Zr2HgN2 (P4mm)

This crystal was modelled from Ti2HgN2 (P4mm; itself a randomly generated crystal) by replacing Ti by Zr.

We optimised the atoms and lattice with plane-wave PBE in VASP, keeping the symmetry. For comparison we relaxed it with the machine-learned potential PET-OMAD-S.

Computing times, on virtual CPUs of a shared server
Method | k-points | One run
PBE (VASP) | 10×10×7 | 1.8 min on 1 CPU
PET-OMAD-S | n/a | under 1 s on 1 CPU
One run is the wall time to compute the 5-atom cell from scratch, at fixed geometry with those k-points, plus any analysis of its bands, orbitals and charges, which differs between methods.

A machine-learned potential finds that this structure, once disturbed, distorts and gains at least 217 meV per atom. The density of states is a broadened average over interpolated bands, and can be 20% or more from the value at the Fermi level itself.

data_Zr2HgN2
_symmetry_space_group_name_H-M 'P4mm'
_symmetry_Int_Tables_number 99
_cell_length_a 4.272
_cell_length_b 4.272
_cell_length_c 5.446
_cell_angle_alpha 90
_cell_angle_beta 90
_cell_angle_gamma 90
loop_
_atom_site_label
_atom_site_fract_x
_atom_site_fract_y
_atom_site_fract_z
N1 0 0 0.9302
N2 0.5 0.5 0.7591
Zr1 0 0.5 0.8743
Hg1 0.5 0.5 0.3239

At 0 K, PET-OMAD-S finds it unstable, with imaginary vibration at the zone centre (down to 38i cm⁻¹).

Method | Formation energy (eV/atom) | Volume per atom (Å³) | Density of states at E_F (states/eV per atom)
PBE | −0.794 | 19.87 | 0.42
PET-OMAD-S | −0.915 | 18.99 | n/a

It has no band gap in PBE, and the states at the Fermi level are mainly Zr d.